Relaxed crystal structures

Y3Ni (Cmcm), no spin, relaxed in r2SCAN:
{"group": "Cmcm", "cell": {"a": 3.6, "b": 12.205, "c": 9.833}, "sites": [["Y", "4c", 0, 0.4108, 0.25], ["Ni", "4c", 0, 0.7397, 0.25], ["Y", "8f", 0, 0.1372, 0.075]]}

Zr3Ni (Cmcm), relaxed in r2SCAN:
{"group": "Cmcm", "cell": {"a": 3.238, "b": 10.725, "c": 9.171}, "sites": [["Zr", "4c", 0, 0.4184, 0.25], ["Ni", "4c", 0, 0.7238, 0.25], ["Zr", "8f", 0, 0.1334, 0.0521]]}

La3Ni (Cmcm), no spin, relaxed in r2SCAN:
{"group": "Cmcm", "cell": {"a": 3.824, "b": 12.397, "c": 10.214}, "sites": [["La", "4c", 0, 0.4081, 0.25], ["Ni", "4c", 0, 0.7281, 0.25], ["La", "8f", 0, 0.1395, 0.0716]]}

La3Ni (Cmcm), relaxed in r2SCAN:
{"group": "Cmcm", "cell": {"a": 3.82, "b": 12.42, "c": 10.231}, "sites": [["La", "4c", 0, 0.4079, 0.25], ["Ni", "4c", 0, 0.7287, 0.25], ["La", "8f", 0, 0.1401, 0.0712]]}

Sc3Ni (Cmcm), relaxed in r2SCAN:
{"group": "Cmcm", "cell": {"a": 3.288, "b": 11.318, "c": 8.889}, "sites": [["Sc", "4c", 0, 0.427, 0.25], ["Ni", "4c", 0, 0.7469, 0.25], ["Sc", "8f", 0, 0.1387, 0.0683]]}

Th3Ni (Cmcm), no spin, relaxed in r2SCAN:
{"group": "Cmcm", "cell": {"a": 3.661, "b": 11.879, "c": 9.907}, "sites": [["Th", "4c", 0, 0.4086, 0.25], ["Ni", "4c", 0, 0.7188, 0.25], ["Th", "8f", 0, 0.1366, 0.0575]]}

Y3Ni (C2/m), relaxed in r2SCAN:
{"group": "C2/m", "cell": {"a": 12.36, "b": 3.607, "c": 9.68, "beta": 93.99}, "sites": [["Y", "4i", 0.0815, 0, 0.2611], ["Y", "4i", 0.3532, 0, 0.4109], ["Y", "4i", 0.3644, 0, 0.0561], ["Ni", "4i", 0.2471, 0, 0.7807]]}
